Relaxed structures from a DFT study of NF3 adsorbed on Si0.5Ge0.5(100)-(2×1), with one H on each dimer atom

They can include metastable forms and reference structures, such as a clean host or a free molecule. Learned potentials proposed many of the starting structures, and made any amorphous part.

A slab (F3Ge28H24NSi28), relaxed in r2SCAN+rVV10 with the first 32 atoms held:
84
Lattice="11.0667 0 0 0 11.0667 0 0 0 28" pbc="T T F"
H 3.598 0.842 5.015
H 9.121 0.841 5.006
H 4.704 1.916 5.021
H 10.257 1.954 5.036
H 0.807 3.582 5.037
H 6.372 3.599 5.017
H 1.93 4.685 5.029
H 7.483 4.721 5.046
H 9.133 6.326 5.044
H 3.584 6.371 5
H 4.724 7.489 5.036
H 10.237 7.505 5.044
H 0.831 9.102 5.049
H 6.342 9.119 5.042
H 1.928 10.234 5.017
H 7.467 10.225 5.018
Ge 2.767 0 5.959
Ge 8.3 0 5.959
Si 0 2.767 5.959
Ge 5.533 2.767 5.959
Ge 2.767 5.533 5.959
Si 8.3 5.533 5.959
Si 0 8.3 5.959
Si 5.533 8.3 5.959
Si 1.383 1.383 7.343
Ge 6.917 1.383 7.343
Si 4.15 4.15 7.343
Ge 9.683 4.15 7.343
Si 1.383 6.917 7.343
Si 6.917 6.917 7.343
Ge 4.15 9.683 7.343
Ge 9.683 9.683 7.343
Si 2.724 2.807 8.675
Si 0.051 5.513 8.703
Ge 5.533 5.534 8.721
Ge 2.754 8.277 8.742
Si 8.258 8.303 8.688
Si 5.55 11.047 8.714
Ge 11.064 0.045 8.76
Ge 8.332 2.74 8.786
Ge 4.118 1.384 9.984
Ge 9.666 6.9 9.986
Si 1.369 4.129 10.136
Si 6.933 4.163 10.059
Si 1.395 9.701 10.055
Si 9.715 1.399 10.229
Ge 4.161 6.918 10.222
Ge 6.905 9.666 10.169
Ge 5.535 2.775 11.364
Si 8.28 5.543 11.355
Ge 11.053 8.325 11.363
Si 2.769 11.056 11.354
Si 0.037 2.766 11.579
Ge 2.729 5.493 11.621
Si 5.536 8.305 11.64
Ge 8.34 11.059 11.634
Si 1.459 1.287 12.818
Ge 9.633 4.24 12.85
Si 6.99 6.839 12.84
Si 4.08 9.775 12.836
Ge 6.829 1.437 12.93
Ge 4.228 4.075 12.95
Ge 1.284 6.989 12.932
Si 9.78 9.609 12.91
Si 4.996 0.455 14.108
Ge 3.26 2.173 14.142
Si 6.072 5.075 14.109
Si 10.518 6.053 14.135
Ge 8.796 7.785 14.117
Ge 2.263 8.882 14.125
Si 0.508 10.595 14.069
Ge 7.78 3.322 14.156
H 5.346 0.042 15.499
H 5.744 5.492 15.504
H 10.845 5.656 15.535
H 8.368 8.155 15.546
H 0.164 11.009 15.461
H 2.827 2.499 15.58
H 8.188 2.982 15.6
H 2.661 8.555 15.572
F 2.721 5.582 15.653
N 3.224 5.09 16.854
F 2.064 4.75 17.518
F 3.586 6.254 17.497

A slab (F3Ge28H24NSi28), relaxed in r2SCAN+rVV10 with the first 32 atoms held:
84
Lattice="11.0667 0 0 0 11.0667 0 0 0 28" pbc="T T F"
H 3.598 0.842 5.015
H 9.121 0.841 5.006
H 4.704 1.916 5.021
H 10.257 1.954 5.036
H 0.807 3.582 5.037
H 6.372 3.599 5.017
H 1.93 4.685 5.029
H 7.483 4.721 5.046
H 9.133 6.326 5.044
H 3.584 6.371 5
H 4.724 7.489 5.036
H 10.237 7.505 5.044
H 0.831 9.102 5.049
H 6.342 9.119 5.042
H 1.928 10.234 5.017
H 7.467 10.225 5.018
Ge 2.767 0 5.959
Ge 8.3 0 5.959
Si 0 2.767 5.959
Ge 5.533 2.767 5.959
Ge 2.767 5.533 5.959
Si 8.3 5.533 5.959
Si 0 8.3 5.959
Si 5.533 8.3 5.959
Si 1.383 1.383 7.343
Ge 6.917 1.383 7.343
Si 4.15 4.15 7.343
Ge 9.683 4.15 7.343
Si 1.383 6.917 7.343
Si 6.917 6.917 7.343
Ge 4.15 9.683 7.343
Ge 9.683 9.683 7.343
Si 2.725 2.808 8.674
Si 0.051 5.513 8.703
Ge 5.532 5.534 8.721
Ge 2.754 8.277 8.742
Si 8.259 8.303 8.688
Si 5.549 11.047 8.714
Ge 11.064 0.044 8.76
Ge 8.332 2.74 8.787
Ge 4.118 1.386 9.985
Ge 9.667 6.9 9.985
Si 1.37 4.13 10.136
Si 6.931 4.163 10.06
Si 1.395 9.7 10.056
Si 9.715 1.398 10.228
Ge 4.162 6.919 10.223
Ge 6.905 9.666 10.169
Ge 5.533 2.777 11.368
Si 8.28 5.544 11.352
Ge 11.055 8.322 11.365
Si 2.769 11.057 11.351
Si 0.037 2.765 11.575
Ge 2.73 5.493 11.621
Si 5.537 8.305 11.641
Ge 8.339 11.058 11.634
Si 1.459 1.288 12.814
Ge 9.633 4.238 12.843
Si 6.992 6.838 12.84
Si 4.08 9.777 12.835
Ge 6.828 1.436 12.931
Ge 1.287 6.986 12.937
Si 9.779 9.608 12.91
Ge 4.225 4.077 12.958
Si 4.993 0.456 14.11
Ge 3.254 2.173 14.145
Si 6.078 5.072 14.109
Si 10.519 6.048 14.133
Ge 8.797 7.783 14.12
Ge 2.26 8.888 14.12
Si 0.505 10.599 14.065
Ge 7.784 3.319 14.153
H 5.343 0.041 15.5
H 5.768 5.485 15.507
H 10.842 5.638 15.53
H 8.37 8.151 15.549
H 0.164 11.011 15.459
H 2.813 2.497 15.58
H 8.193 2.982 15.596
H 2.656 8.581 15.572
N 3.167 5.935 16.528
F 3.502 4.725 17.104
F 1.967 6.216 17.153
F 4.027 6.799 17.176

A slab (F3Ge28H24NSi28), relaxed in r2SCAN+rVV10 with the first 32 atoms held:
84
Lattice="11.0667 0 0 0 11.0667 0 0 0 28" pbc="T T F"
H 3.598 0.842 5.015
H 9.121 0.841 5.006
H 4.704 1.916 5.021
H 10.257 1.954 5.036
H 0.807 3.582 5.037
H 6.372 3.599 5.017
H 1.93 4.685 5.029
H 7.483 4.721 5.046
H 9.133 6.326 5.044
H 3.584 6.371 5
H 4.724 7.489 5.036
H 10.237 7.505 5.044
H 0.831 9.102 5.049
H 6.342 9.119 5.042
H 1.928 10.234 5.017
H 7.467 10.225 5.018
Ge 2.767 0 5.959
Ge 8.3 0 5.959
Si 0 2.767 5.959
Ge 5.533 2.767 5.959
Ge 2.767 5.533 5.959
Si 8.3 5.533 5.959
Si 0 8.3 5.959
Si 5.533 8.3 5.959
Si 1.383 1.383 7.343
Ge 6.917 1.383 7.343
Si 4.15 4.15 7.343
Ge 9.683 4.15 7.343
Si 1.383 6.917 7.343
Si 6.917 6.917 7.343
Ge 4.15 9.683 7.343
Ge 9.683 9.683 7.343
Si 2.732 2.786 8.676
Si 0.046 5.526 8.701
Ge 5.53 5.537 8.724
Ge 2.756 8.275 8.745
Si 8.282 8.292 8.685
Si 5.533 11.052 8.712
Ge 11.06 0.05 8.764
Ge 8.328 2.745 8.784
Ge 4.097 1.356 10.03
Ge 9.695 6.921 10.029
Si 1.368 4.125 10.093
Si 6.931 4.168 10.06
Si 1.397 9.703 10.055
Ge 6.912 9.664 10.113
Si 9.707 1.407 10.228
Ge 4.159 6.919 10.234
Ge 5.526 2.779 11.364
Si 8.283 5.55 11.359
Ge 0.021 8.372 11.427
Si 2.727 11.017 11.422
Si 0.035 2.8 11.548
Ge 2.705 5.462 11.594
Si 5.582 8.322 11.603
Ge 8.295 11.063 11.594
Si 1.426 1.338 12.816
Si 6.99 6.838 12.841
Si 4.153 9.771 12.843
Ge 6.815 1.442 12.926
Ge 4.217 4.074 12.947
Ge 9.631 4.248 12.851
Ge 1.273 6.939 12.947
Si 9.709 9.634 12.898
Si 11.059 0.022 14.14
Si 4.995 0.473 14.142
Ge 7.778 3.32 14.149
Si 6.065 5.071 14.109
Ge 8.78 7.79 14.134
Ge 3.073 8.07 14.121
Ge 3.245 2.184 14.157
Si 10.501 6.051 14.17
H 4.132 6.959 14.282
H 10.219 0.907 14.998
F 0.915 10.205 15.124
H 5.359 0.068 15.528
H 5.742 5.467 15.509
H 2.823 2.535 15.59
H 8.192 2.968 15.586
H 10.836 5.645 15.563
H 8.344 8.166 15.556
N 2.85 8.524 16.038
F 2.261 7.329 16.539
F 4.196 8.393 16.483
